Relaxed surfaces of Y3Al5O12 (Ia-3d)

Miller indices refer to the conventional cell with roughly a = 12.0 Å. A slab's termination, or an adsorbate's site, needn't be the most stable one. Unless it was free, the lattice is the bulk crystal's, which may come from another functional.

A (100) slab with AlY7O10 beyond the crystal's formula (96 Al, 238 O and 64 Y atoms), relaxed in PBEsol:
398
Lattice="11.9922 0 0 0 23.9844 0 0 0 30.2902" pbc="T T F"
Y 3.004 0.003 7.8
Y 9.015 6.158 7.778
Y 3.012 12.006 7.792
Y 8.994 17.977 7.799
O 0.84 0.349 7.98
O 6.845 5.676 7.996
O 11.194 6.342 8.003
O 5.148 11.65 7.989
O 0.843 12.325 7.989
O 6.828 17.626 7.96
O 11.156 18.329 7.974
O 5.163 23.625 7.97
O 10.773 2.678 8.635
O 4.772 3.32 8.632
O 1.29 8.647 8.63
O 7.155 9.317 8.626
O 10.742 14.653 8.613
O 4.757 15.293 8.627
O 1.231 20.664 8.627
O 7.229 21.294 8.628
O 8.234 1.368 8.842
O 2.217 16.616 8.846
O 3.763 19.332 8.843
O 9.76 22.632 8.844
O 2.231 4.646 8.852
O 3.786 7.328 8.862
O 8.254 13.266 8.888
Al 0.024 1.494 9.095
Al 6.027 4.515 9.088
Al 11.982 7.502 9.092
Al 5.943 10.498 9.109
Al 11.972 13.454 9.086
Al 6.01 16.487 9.07
Al 11.975 19.475 9.086
Al 5.984 22.492 9.086
Y 6.051 1.508 9.203
Y 0.028 4.508 9.204
Y 5.962 7.48 9.212
Al 8.935 9.051 9.197
Y 0.166 10.463 9.246
Y 6.034 13.481 9.212
Y 0.033 16.477 9.207
Y 5.953 19.483 9.203
Y 11.947 22.487 9.202
O 3.458 1.26 9.438
Al 9.045 2.9 9.35
Al 3.045 3.13 9.366
O 9.458 4.756 9.412
Al 2.992 8.839 9.386
O 2.529 10.734 9.442
O 3.449 13.25 9.446
Al 9.038 14.827 9.362
Al 3.03 15.108 9.366
O 9.446 16.708 9.438
O 8.539 19.238 9.434
Al 2.955 20.854 9.362
Al 8.952 21.115 9.365
O 2.552 22.718 9.436
O 8.514 7.25 9.543
O 1.227 2.584 9.808
O 7.217 3.414 9.808
O 10.841 8.707 9.809
O 4.745 9.418 9.833
O 1.186 14.55 9.801
O 7.222 15.373 9.75
O 10.772 20.568 9.795
O 4.783 21.389 9.796
O 11.398 0.375 10.337
O 0.597 6.394 10.35
O 11.313 12.291 10.285
O 5.404 17.591 10.327
O 0.594 18.358 10.331
O 6.599 23.605 10.33
Y 8.999 0.018 10.401
O 5.403 5.604 10.353
Y 3.001 5.98 10.418
O 6.569 11.613 10.355
Y 2.993 17.985 10.404
Y 8.924 11.987 10.526
Al 3.003 -0.002 10.661
Al 8.997 5.953 10.673
Al 2.994 11.998 10.674
Al 8.994 17.977 10.657
O 8.632 9.669 10.943
O 9.385 2.366 11.043
O 3.377 15.619 11.05
O 2.607 20.335 11.046
O 3.391 3.639 11.054
O 2.612 8.35 11.071
O 9.374 14.336 11.059
O 8.606 21.622 11.05
O 5.611 1.772 11.511
O 11.606 4.223 11.516
O 6.386 7.775 11.512
O 0.423 10.232 11.538
O 5.614 13.772 11.515
O 11.597 16.208 11.508
O 6.387 19.754 11.506
O 0.388 22.205 11.506
O 1.794 0.587 11.788
O 7.791 5.376 11.811
O 10.209 6.591 11.785
O 4.193 11.412 11.804
O 1.765 12.588 11.777
O 7.782 17.372 11.778
O 10.197 18.574 11.784
O 4.211 23.382 11.785
Al 11.983 0.019 12.129
Al 0.015 6.015 12.132
Al 5.991 5.968 12.134
Al 7.495 9.003 12.142
Y 10.498 9.008 12.131
Al 5.988 11.969 12.144
Al 11.968 12.003 12.142
Al 0.009 18.009 12.126
Al 5.979 17.965 12.121
Al 6.014 23.963 12.125
Y 1.5 3.031 12.167
Al 4.523 2.982 12.217
Y 7.498 2.967 12.169
Al 10.517 3.01 12.212
Y 4.508 8.941 12.191
Al 1.488 8.998 12.243
Y 1.49 15.021 12.171
Al 4.512 14.973 12.217
Y 7.489 14.975 12.176
Al 10.509 15.003 12.215
Al 1.475 20.996 12.208
Y 4.498 20.958 12.164
Al 7.474 20.968 12.213
Y 10.49 21.03 12.172
O 4.223 18.589 12.447
O 7.772 0.603 12.459
O 1.774 5.387 12.466
O 4.234 6.609 12.475
O 10.211 11.381 12.471
O 7.772 12.593 12.465
O 1.765 17.371 12.456
O 10.226 23.368 12.463
O 11.662 1.8 12.785
O 5.662 4.189 12.8
O 0.329 7.803 12.801
O 6.345 10.193 12.767
O 11.649 13.785 12.773
O 5.657 16.183 12.788
O 0.327 19.789 12.785
O 6.331 22.176 12.786
O 8.645 8.385 13.341
O 3.355 2.352 13.384
O 9.358 3.639 13.388
O 2.648 9.643 13.404
O 3.35 14.339 13.386
O 9.349 15.631 13.386
O 8.636 20.337 13.386
O 2.642 21.625 13.376
Al 3 5.995 13.581
Al 8.997 11.991 13.601
Al 2.995 17.985 13.565
Al 8.997 23.979 13.577
Y 3 0.003 13.676
Y 8.997 5.994 13.677
Y 2.986 11.984 13.691
Y 8.993 17.995 13.667
O 5.387 0.36 13.927
O 11.382 5.636 13.934
O 6.616 6.362 13.931
O 0.606 11.635 13.939
O 5.388 12.355 13.933
O 11.378 17.621 13.924
O 6.607 18.347 13.92
O 0.612 23.616 13.929
O 7.209 2.634 14.533
O 1.211 3.362 14.535
O 4.79 8.638 14.544
O 10.779 9.366 14.532
O 7.208 14.622 14.527
O 1.207 15.349 14.532
O 4.785 20.618 14.525
O 10.774 21.347 14.542
O 9.608 1.205 14.742
O 3.612 4.788 14.747
O 2.386 7.209 14.745
O 3.612 16.777 14.733
O 2.381 19.19 14.732
O 8.373 10.791 14.755
O 9.614 13.204 14.75
O 8.388 22.768 14.751
Al 5.996 1.495 15.143
Y 11.99 1.492 15.143
Al 2.998 2.998 15.145
Al 8.994 2.998 15.145
Al 0 4.501 15.148
Y 5.998 4.504 15.147
Al 6.002 7.49 15.144
Y 11.987 7.488 15.148
Al 8.997 8.998 15.13
Y 6.002 10.497 15.149
Al 5.997 13.486 15.15
Al 2.998 14.99 15.145
Al 8.994 14.99 15.145
Al -0.001 16.495 15.141
Y 5.995 16.498 15.137
Al 6 19.484 15.136
Y 11.986 19.483 15.141
Al 2.996 20.986 15.132
Y 6.001 22.493 15.143
Al 11.986 22.491 15.146
Al 3 8.994 15.158
Al 11.988 10.497 15.154
Y 0.001 13.482 15.153
Al 8.992 20.982 15.16
O 2.384 1.208 15.544
O 8.381 4.791 15.548
O 9.6 7.212 15.539
O 8.375 16.777 15.54
O 9.615 19.189 15.536
O 3.61 22.772 15.545
O 3.615 10.79 15.558
O 2.384 13.204 15.557
O 7.214 8.634 15.749
O 1.206 21.342 15.746
O 4.785 2.634 15.756
O 10.779 3.362 15.757
O 1.211 9.363 15.765
O 4.789 14.631 15.759
O 10.78 15.358 15.763
O 7.209 20.615 15.758
O 6.606 0.36 16.356
O 0.609 5.636 16.364
O 5.384 6.365 16.362
O 11.381 11.634 16.37
O 6.61 12.36 16.366
O 0.608 17.626 16.357
O 5.391 18.346 16.351
O 11.373 23.619 16.359
Y 8.991 0.002 16.614
Y 2.996 5.993 16.614
Y 8.995 11.985 16.623
Y 3.01 17.997 16.599
Al 2.996 0.001 16.709
Al 8.991 6.001 16.713
Al 3.001 11.995 16.725
Al 8.992 17.989 16.689
O 8.63 2.357 16.902
O 2.641 3.644 16.906
O 3.355 8.356 16.914
O 9.352 9.643 16.904
O 8.639 14.35 16.905
O 2.646 15.641 16.905
O 3.348 20.338 16.887
O 9.343 21.596 16.949
O 0.334 1.807 17.49
O 6.326 4.197 17.505
O 11.658 7.805 17.505
O 5.669 10.191 17.505
O 0.339 13.798 17.502
O 6.339 16.196 17.517
O 11.644 19.787 17.523
O 5.667 22.177 17.49
O 4.223 0.609 17.824
O 10.217 5.393 17.831
O 7.762 6.613 17.827
O 1.773 11.391 17.843
O 4.231 12.61 17.835
O 10.216 17.387 17.826
O 7.777 18.599 17.819
O 1.762 23.372 17.815
Al 4.508 20.982 18.047
Al 1.473 3.014 18.073
Y 4.496 2.965 18.124
Al 7.471 2.986 18.078
Y 10.49 3.029 18.121
Y 1.498 9.023 18.126
Al 4.521 8.985 18.082
Y 7.498 8.95 18.118
Al 10.514 9.013 18.078
Al 1.484 15.007 18.074
Y 4.506 14.96 18.119
Al 7.479 14.977 18.075
Y 10.499 15.006 18.114
Al 0.008 18.012 18.146
Al 6.02 17.978 18.149
Y 1.488 21.04 18.099
Al 10.493 20.978 18.148
Al 0.006 0.028 18.156
Al 6.005 5.977 18.161
Al 11.975 6.017 18.165
Al 0.017 12.015 18.169
Al 5.988 11.971 18.165
Y 7.491 20.973 18.16
Al 5.981 23.965 18.159
O 10.197 0.62 18.479
O 4.202 5.409 18.502
O 1.785 6.598 18.505
O 7.791 11.407 18.507
O 10.206 12.609 18.512
O 4.231 17.392 18.513
O 1.803 18.569 18.486
O 7.78 23.39 18.505
O 6.382 1.773 18.774
O 0.385 4.224 18.779
O 5.608 7.776 18.785
O 11.601 10.227 18.784
O 6.391 13.773 18.782
O 0.382 16.208 18.775
O 5.573 19.749 18.753
O 11.603 22.206 18.778
O 2.605 2.357 19.236
O 8.603 3.63 19.247
O 9.383 8.359 19.24
O 3.389 9.645 19.244
O 2.619 14.361 19.24
O 8.614 15.644 19.232
O 3.384 21.63 19.22
O 9.356 20.311 19.347
Al 8.991 0.043 19.618
Al 2.993 5.998 19.629
Al 8.995 12.004 19.633
Al 3.003 17.982 19.616
Y 9.064 17.993 19.764
Y 2.995 0.016 19.872
O 0.593 0.392 19.937
Y 8.989 5.978 19.889
Y 3.003 11.995 19.886
O 11.42 18.367 19.935
O 5.399 23.587 19.94
O 6.59 5.621 19.954
O 11.389 6.376 19.96
O 5.402 11.623 19.96
O 0.593 12.389 19.963
O 6.675 17.69 20.006
O 10.771 2.582 20.482
O 4.769 3.412 20.482
O 1.213 8.591 20.494
O 7.217 9.412 20.495
O 10.766 14.608 20.54
O 4.81 15.43 20.489
O 1.251 20.562 20.457
O 7.148 21.273 20.482
O 9.474 22.73 20.748
O 2.547 16.73 20.844
O 3.467 19.247 20.848
O 8.53 1.241 20.879
Al 2.951 2.866 20.924
Al 8.943 3.096 20.94
O 2.538 4.736 20.852
O 3.444 7.262 20.855
Al 9.036 8.866 20.926
Al 3.042 9.126 20.929
O 9.449 10.743 20.856
O 8.542 13.272 20.853
Al 2.966 14.873 20.924
Al 8.95 15.154 20.928
Al 3.004 21.142 20.905
Y 5.83 19.518 21.044
Y 5.969 1.488 21.086
Y 11.938 4.488 21.087
Y 6.041 7.493 21.088
Y 0.043 10.497 21.087
Y 5.964 13.503 21.083
Y 11.954 16.499 21.078
Al 9.053 20.929 21.094
Y 0.034 22.5 21.078
Al 11.961 1.481 21.202
Al 5.972 4.502 21.196
Al 0.012 7.488 21.204
Al 6.014 10.506 21.205
Al 11.978 13.493 21.22
Al 6.016 16.527 21.205
Al 0.053 19.482 21.181
Al 6.006 22.478 21.198
O 3.765 1.35 21.438
O 9.754 4.629 21.449
O 8.228 7.349 21.446
O 2.233 10.649 21.447
O 3.779 13.364 21.444
O 9.734 16.714 21.402
O 2.21 22.652 21.428
O 1.224 2.676 21.658
O 7.216 3.318 21.655
O 10.759 8.686 21.662
O 4.765 9.317 21.663
O 1.239 14.687 21.663
O 7.246 15.327 21.677
O 10.833 20.664 21.665
O 4.706 21.333 21.661
O 11.143 0.32 22.294
O 5.156 5.647 22.31
O 0.833 6.355 22.32
O 6.832 11.652 22.316
O 11.16 12.354 22.33
O 5.153 17.655 22.301
O 0.848 18.33 22.301
O 6.794 23.639 22.287
Y 2.992 5.993 22.491
Y 8.995 12.004 22.491
Y 2.985 17.974 22.498
Y 8.973 23.823 22.513

A (100) slab with Al3Y5O12 beyond the crystal's formula (38 Al, 96 O and 26 Y atoms), relaxed in PBEsol:
160
Lattice="11.9922 0 0 0 11.9922 0 0 0 27.2922" pbc="T T F"
Y 5.996 2.998 7.793
Y 0 8.994 7.793
O 3.831 2.647 7.968
O 8.162 3.349 7.968
O 2.166 8.643 7.968
O 9.827 9.345 7.968
O 1.765 0.316 8.621
O 10.227 5.68 8.621
O 4.231 6.313 8.621
O 7.761 11.676 8.621
O 11.228 1.654 8.849
O 0.765 4.342 8.849
O 6.761 7.651 8.849
O 5.232 10.338 8.849
Al 3.011 1.509 9.084
Al 8.982 4.488 9.084
Al 2.986 7.505 9.084
Al 9.007 10.484 9.084
Y 9.043 1.498 9.201
Y 2.949 4.498 9.201
Y 8.945 7.494 9.201
Y 3.047 10.494 9.201
Al 0.042 0.133 9.357
O 6.449 1.735 9.427
O 5.543 4.261 9.427
Al 11.95 5.863 9.357
Al 5.954 6.129 9.357
O 11.54 7.731 9.427
O 0.453 10.257 9.427
Al 6.038 11.859 9.357
O 4.215 0.412 9.787
O 7.777 5.584 9.787
O 1.781 6.408 9.787
O 10.211 11.58 9.787
O 2.395 2.619 10.334
O 9.598 3.377 10.334
O 3.602 8.615 10.334
O 8.391 9.373 10.334
Y 0 2.998 10.435
Y 5.996 8.994 10.435
Al 5.996 2.998 10.648
Al 0 8.994 10.648
O 0.387 0.642 11.045
O 11.605 5.354 11.045
O 5.609 6.639 11.045
O 6.383 11.35 11.045
O 8.611 1.221 11.504
O 3.381 4.775 11.504
O 9.378 7.217 11.504
O 2.615 10.771 11.504
O 4.787 2.397 11.769
O 7.205 3.599 11.769
O 1.209 8.393 11.769
O 10.784 9.595 11.769
Al 2.981 2.977 12.123
Al 9.011 3.019 12.123
Al 3.015 8.973 12.123
Al 8.977 9.015 12.123
Al 7.516 0.012 12.207
Y 10.499 0.033 12.169
Y 1.493 5.963 12.169
Al 4.476 5.984 12.207
Y 7.489 6.029 12.169
Al 10.472 6.009 12.207
Al 1.52 11.98 12.207
Y 4.503 11.959 12.169
O 10.767 2.395 12.495
O 1.225 3.601 12.495
O 7.221 8.391 12.495
O 4.771 9.597 12.495
O 2.662 1.196 12.783
O 9.33 4.8 12.783
O 3.334 7.193 12.783
O 8.659 10.796 12.783
O 6.359 0.633 13.387
O 5.633 5.363 13.387
O 11.629 6.629 13.387
O 0.363 11.359 13.387
Al 0 2.998 13.646
Y 5.996 2.998 13.646
Y 0 8.994 13.646
Al 5.996 8.994 13.646
O 8.361 2.635 13.905
O 3.631 3.361 13.905
O 9.627 8.631 13.905
O 2.365 9.357 13.905
O 10.191 0.336 14.51
O 1.802 5.661 14.51
O 7.798 6.332 14.51
O 4.195 11.657 14.51
O 0.603 1.773 14.797
O 11.389 4.223 14.797
O 5.393 7.769 14.797
O 6.599 10.219 14.797
Y 2.965 1.505 15.123
Al 8.982 1.478 15.085
Al 3.01 4.518 15.085
Y 9.027 4.491 15.123
Y 3.031 7.501 15.123
Al 9.007 7.474 15.085
Al 2.986 10.514 15.085
Y 8.961 10.487 15.123
Al 11.971 0.017 15.169
Al 0.021 5.979 15.169
Al 6.017 6.013 15.169
Al 5.975 11.975 15.169
O 5.395 1.789 15.523
O 6.597 4.207 15.523
O 0.601 7.785 15.523
O 11.391 10.203 15.523
O 7.773 0.383 15.788
O 4.219 5.613 15.788
O 10.215 6.379 15.788
O 1.777 11.609 15.788
O 9.637 2.611 16.248
O 2.356 3.385 16.248
O 8.352 8.607 16.248
O 3.64 9.381 16.248
Al 5.996 2.998 16.644
Al 0 8.994 16.644
Y 0 2.998 16.858
Y 5.996 8.994 16.858
O 11.613 0.603 16.958
O 0.379 5.393 16.958
O 6.375 6.6 16.958
O 5.617 11.389 16.958
O 3.41 1.217 17.505
O 8.582 4.779 17.505
O 2.586 7.213 17.505
O 9.406 10.775 17.505
O 7.259 2.545 17.866
Al 2.865 3.04 17.935
Al 9.127 2.956 17.935
O 4.733 3.451 17.866
O 10.729 8.542 17.866
Al 3.131 9.036 17.935
Al 8.861 8.952 17.935
O 1.263 9.447 17.866
Y 1.5 0.049 18.091
Y 10.492 5.947 18.091
Y 4.496 6.045 18.091
Y 7.496 11.943 18.091
Al 4.507 0.013 18.208
Al 1.489 6.009 18.208
Al 7.486 5.984 18.208
Al 10.503 11.98 18.208
O 1.344 2.234 18.443
O 10.649 3.763 18.443
O 4.652 8.23 18.443
O 7.34 9.759 18.443
O 9.311 1.233 18.671
O 2.682 4.763 18.671
O 8.678 7.229 18.671
O 3.315 10.759 18.671
O 5.645 0.833 19.324
O 6.347 5.164 19.324
O 0.351 6.829 19.324
O 11.641 11.16 19.324
Y 5.996 2.998 19.5
Y 0 8.994 19.5

A (100) slab (100 Al, 240 O and 60 Y atoms), relaxed in PBEsol:
400
Lattice="11.9922 0 0 0 23.9844 0 0 0 30.2902" pbc="T T F"
O 2.729 2.742 7.802
Y 11.979 9.009 7.806
Y 5.983 14.975 7.806
O 8.725 21.243 7.802
O 8.72 3.23 7.9
O 2.724 20.755 7.9
O 2.145 8.661 7.96
O 9.821 9.336 7.984
O 3.825 14.648 7.984
O 8.141 15.323 7.96
Al 0.987 2.611 8.082
Al 6.983 21.373 8.082
O 1.725 0.441 8.534
O 7.721 23.543 8.534
O 10.292 5.706 8.643
O 4.234 6.374 8.598
O 7.754 11.665 8.64
O 1.758 12.32 8.64
O 10.23 17.61 8.598
O 4.296 18.278 8.643
O 11.584 1.758 8.689
O 0.658 4.212 8.749
O 6.654 19.772 8.749
O 5.588 22.226 8.689
O 6.78 7.572 8.852
O 5.216 10.327 8.861
O 11.212 13.657 8.861
O 0.784 16.413 8.852
Al 2.959 7.506 9.045
Al 8.956 16.479 9.045
Al 3.042 1.483 9.083
Y 8.837 1.563 9.08
Al 9.097 4.439 9.052
Al 9.004 10.474 9.098
Al 3.007 13.51 9.098
Al 3.101 19.545 9.052
Y 2.84 22.421 9.08
Al 9.038 22.501 9.083
Y 3.147 4.538 9.228
Y 8.933 7.464 9.181
Y 3.028 10.495 9.213
Y 9.024 13.489 9.213
Y 2.937 16.52 9.181
Y 9.144 19.446 9.228
Al 0.096 0.044 9.328
Al 5.958 6.008 9.309
Al 11.954 17.977 9.309
Al 6.092 23.94 9.328
Al 11.96 5.859 9.35
O 11.584 7.734 9.45
Al 6.034 11.844 9.378
Al 0.038 12.141 9.378
O 5.588 16.251 9.45
Al 5.964 18.125 9.35
O 4.292 0.345 9.468
O 5.349 4.255 9.497
O 0.448 10.267 9.451
O 6.444 13.717 9.451
O 11.345 19.73 9.497
O 10.289 23.64 9.468
O 6.643 1.661 9.559
O 0.647 22.323 9.559
O 7.808 5.48 9.743
O 1.77 6.301 9.668
O 7.766 17.684 9.668
O 1.812 18.505 9.743
O 10.202 11.583 9.805
O 4.206 12.401 9.805
O 3.544 8.591 10.332
O 8.389 9.348 10.329
O 2.393 14.637 10.329
O 9.54 15.394 10.332
O 2.433 2.571 10.363
O 9.665 3.326 10.395
Y 5.985 8.929 10.383
Y 11.981 15.055 10.383
O 3.669 20.658 10.395
O 8.429 21.413 10.363
Al 6.017 2.987 10.512
Al 0.021 20.998 10.512
Y 11.886 2.998 10.705
Al 0.004 8.997 10.67
Al 6 14.987 10.67
Y 5.89 20.987 10.705
O 0.319 0.685 11.032
O 11.646 5.33 11.046
O 5.615 6.61 11.01
O 11.611 17.374 11.01
O 5.65 18.654 11.046
O 6.315 23.299 11.032
O 6.38 11.338 11.062
O 0.384 12.646 11.062
O 8.655 1.167 11.534
O 9.386 7.193 11.492
O 2.597 10.762 11.52
O 8.593 13.222 11.52
O 3.39 16.792 11.492
O 2.659 22.818 11.534
O 3.341 4.776 11.551
O 9.337 19.208 11.551
O 4.792 2.364 11.726
O 7.201 3.567 11.747
O 1.205 20.418 11.747
O 10.788 21.62 11.726
O 1.204 8.362 11.793
O 10.782 9.58 11.792
O 4.786 14.405 11.792
O 7.2 15.623 11.793
Al 3.003 2.971 12.137
Al 8.975 2.986 12.137
Y 7.499 5.988 12.117
Al 3.006 8.968 12.128
Al 8.975 9.002 12.12
Al 2.979 14.983 12.12
Al 9.002 15.017 12.128
Y 1.503 17.996 12.117
Al 2.979 20.999 12.137
Al 8.999 21.013 12.137
Al 1.502 0.005 12.175
Y 4.483 -0.001 12.218
Y 10.479 0.001 12.218
Y 1.506 5.98 12.216
Al 4.486 5.98 12.188
Al 10.475 5.994 12.206
Y 4.494 11.949 12.17
Al 1.516 11.985 12.218
Al 7.512 11.999 12.218
Y 10.49 12.036 12.17
Al 4.479 17.99 12.206
Y 7.503 18.005 12.216
Al 10.482 18.004 12.188
Al 7.498 23.979 12.175
O 7.222 8.362 12.448
O 1.226 15.623 12.448
O 1.202 3.582 12.506
O 4.761 9.589 12.453
O 10.757 14.396 12.453
O 7.198 20.402 12.506
O 10.761 2.376 12.569
O 4.765 21.608 12.569
O 2.64 1.21 12.795
O 9.339 4.777 12.781
O 3.341 7.185 12.788
O 8.663 10.792 12.784
O 2.667 13.193 12.784
O 9.337 16.8 12.788
O 3.343 19.208 12.781
O 8.636 22.775 12.795
O 6.361 0.614 13.373
O 5.644 5.35 13.359
O 11.625 6.616 13.391
O 0.353 11.344 13.388
O 6.35 12.64 13.388
O 5.629 17.368 13.391
O 11.64 18.634 13.359
O 0.365 23.37 13.373
Y 6 3 13.593
Al 6 8.984 13.561
Al 0.003 15.001 13.561
Y 0.004 20.984 13.593
Al 0.004 2.994 13.679
Y 11.98 8.995 13.687
Y 5.984 14.989 13.687
Al 6 20.99 13.679
O 8.362 2.625 13.932
O 3.611 3.363 13.924
O 9.605 8.624 13.927
O 2.382 9.351 13.932
O 8.378 14.633 13.932
O 3.609 15.36 13.927
O 9.607 20.621 13.924
O 2.366 21.36 13.932
O 10.201 0.359 14.525
O 1.782 5.63 14.538
O 7.791 6.354 14.516
O 4.208 11.629 14.534
O 10.205 12.356 14.534
O 1.795 17.63 14.516
O 7.778 18.355 14.538
O 4.205 23.625 14.525
O 5.387 7.78 14.74
O 6.61 10.197 14.731
O 0.614 13.787 14.731
O 11.384 16.204 14.74
O 0.623 1.783 14.806
O 11.376 4.21 14.799
O 5.38 19.774 14.799
O 6.619 22.201 14.806
Al 0 0 15.145
Al 5.996 0 15.145
Y 2.998 1.512 15.145
Al 8.994 1.503 15.145
Al 2.998 4.492 15.145
Y 8.994 4.491 15.145
Al 6.009 5.997 15.116
Y 2.998 7.508 15.145
Al 8.994 7.493 15.145
Al 2.998 10.487 15.145
Y 8.994 10.481 15.145
Al 0 11.992 15.145
Al 5.996 11.992 15.145
Y 2.998 13.503 15.145
Al 8.994 13.497 15.145
Al 2.998 16.491 15.145
Y 8.994 16.477 15.145
Al 0.013 17.987 15.116
Y 2.998 19.493 15.145
Al 8.994 19.492 15.145
Al 2.998 22.481 15.145
Y 8.994 22.473 15.145
Al 11.979 5.997 15.174
Al 5.983 17.987 15.174
O 5.373 1.783 15.485
O 6.612 4.21 15.492
O 0.616 19.774 15.492
O 11.369 22.201 15.485
O 0.609 7.78 15.551
O 11.378 10.197 15.559
O 5.382 13.787 15.559
O 6.605 16.204 15.551
O 7.787 0.359 15.765
O 4.214 5.63 15.752
O 10.197 6.354 15.774
O 1.788 11.629 15.756
O 7.784 12.356 15.756
O 4.201 17.63 15.774
O 10.21 18.355 15.752
O 1.791 23.625 15.765
O 9.626 2.625 16.358
O 2.385 3.363 16.366
O 8.383 8.624 16.363
O 3.614 9.351 16.359
O 9.61 14.633 16.359
O 2.387 15.36 16.363
O 8.381 20.621 16.366
O 3.63 21.36 16.358
Al 5.992 2.994 16.611
Y 6.008 8.995 16.604
Y 0.012 14.989 16.604
Al 11.988 20.99 16.611
Y 11.988 3 16.697
Al 11.989 8.984 16.729
Al 5.993 15.001 16.729
Y 5.992 20.984 16.697
O 11.627 0.614 16.917
O 0.352 5.35 16.931
O 6.363 6.616 16.899
O 5.643 11.344 16.902
O 11.639 12.64 16.902
O 0.367 17.368 16.899
O 6.348 18.634 16.931
O 5.631 23.37 16.917
O 3.356 1.21 17.495
O 8.649 4.777 17.51
O 2.655 7.185 17.502
O 9.325 10.792 17.506
O 3.329 13.193 17.506
O 8.651 16.8 17.502
O 2.653 19.208 17.51
O 9.352 22.775 17.495
O 7.228 2.376 17.721
O 1.231 21.608 17.721
O 4.794 3.582 17.784
O 10.766 8.362 17.843
O 1.235 9.589 17.837
O 7.231 14.396 17.837
O 4.77 15.623 17.843
O 10.79 20.402 17.784
Y 1.513 -0.001 18.072
Al 4.495 0.005 18.116
Y 7.509 0.001 18.072
Al 1.51 5.98 18.102
Y 4.49 5.98 18.075
Al 7.514 5.994 18.085
Y 1.502 11.949 18.12
Al 4.48 11.985 18.072
Y 7.498 12.036 18.12
Al 10.476 11.999 18.072
Al 1.518 17.99 18.085
Al 7.506 18.004 18.102
Y 10.486 18.005 18.075
Al 10.491 23.979 18.116
Al 2.993 2.971 18.154
Al 9.013 2.986 18.153
Y 10.489 5.988 18.174
Al 2.99 8.968 18.162
Al 9.013 9.002 18.17
Al 3.017 14.983 18.17
Al 8.986 15.017 18.162
Y 4.493 17.996 18.174
Al 3.017 20.999 18.153
Al 8.989 21.013 18.154
O 10.787 3.567 18.543
O 4.792 8.362 18.498
O 7.206 9.58 18.498
O 1.21 14.405 18.498
O 10.788 15.623 18.498
O 4.791 20.418 18.543
O 1.205 2.364 18.564
O 7.201 21.62 18.564
O 2.655 4.776 18.739
O 8.651 19.208 18.739
O 9.333 1.167 18.756
O 8.602 7.193 18.798
O 3.399 10.762 18.771
O 9.395 13.222 18.771
O 2.606 16.792 18.798
O 3.337 22.818 18.756
O 6.342 5.33 19.244
O 11.608 11.338 19.228
O 5.612 12.646 19.228
O 0.346 18.654 19.244
O 5.677 0.685 19.258
O 0.381 6.61 19.28
O 6.377 17.374 19.28
O 11.673 23.299 19.258
Y 6.102 2.998 19.585
Al 5.992 8.997 19.62
Al 11.988 14.987 19.62
Y 0.106 20.987 19.585
Al 11.971 2.987 19.779
Al 5.975 20.998 19.779
O 3.564 2.571 19.928
O 8.324 3.326 19.896
Y 0.011 8.929 19.907
Y 6.008 15.055 19.907
O 2.327 20.658 19.896
O 9.56 21.413 19.928
O 2.452 8.591 19.958
O 9.599 9.348 19.961
O 3.603 14.637 19.961
O 8.448 15.394 19.958
O 10.18 5.48 20.548
O 7.786 11.583 20.486
O 1.79 12.401 20.486
O 4.184 18.505 20.548
O 4.226 6.301 20.622
O 10.222 17.684 20.622
O 11.345 1.661 20.731
O 5.349 22.323 20.731
O 1.704 0.345 20.823
O 0.648 4.255 20.793
O 6.404 7.734 20.841
O 5.548 10.267 20.839
O 11.545 13.717 20.839
O 0.408 16.251 20.841
O 6.644 19.73 20.793
O 7.7 23.64 20.823
Al 6.029 5.859 20.94
Al 11.954 11.844 20.912
Al 5.958 12.141 20.912
Al 0.033 18.125 20.94
Al 5.9 0.044 20.962
Al 0.038 6.008 20.981
Al 6.035 17.977 20.981
Al 11.896 23.94 20.962
Y 2.849 4.538 21.062
Y 9.055 7.464 21.109
Y 2.968 10.495 21.077
Y 8.964 13.489 21.077
Y 3.059 16.52 21.109
Y 8.845 19.446 21.062
Al 2.954 1.483 21.207
Y 9.152 1.563 21.211
Al 8.891 4.439 21.238
Al 3.037 7.506 21.245
Al 8.985 10.474 21.192
Al 2.989 13.51 21.192
Al 9.033 16.479 21.245
Al 2.895 19.545 21.238
Y 3.156 22.421 21.211
Al 8.95 22.501 21.207
O 11.209 7.572 21.438
O 0.78 10.327 21.43
O 6.776 13.657 21.43
O 5.212 16.413 21.438
O 5.338 4.212 21.541
O 11.334 19.772 21.541
O 6.405 1.758 21.601
O 7.696 5.706 21.647
O 1.7 18.278 21.647
O 0.409 22.226 21.601
O 1.762 6.374 21.692
O 10.234 11.665 21.65
O 4.238 12.32 21.65
O 7.759 17.61 21.692
O 4.272 0.441 21.756
O 10.268 23.543 21.756
Al 5.01 2.611 22.208
Al 11.006 21.373 22.208
O 3.851 8.661 22.33
O 8.167 9.336 22.306
O 2.171 14.648 22.306
O 9.847 15.323 22.33
O 9.268 3.23 22.39
O 3.272 20.755 22.39
O 3.267 2.742 22.488
Y 6.009 9.009 22.484
Y 0.013 14.975 22.484
O 9.263 21.243 22.488
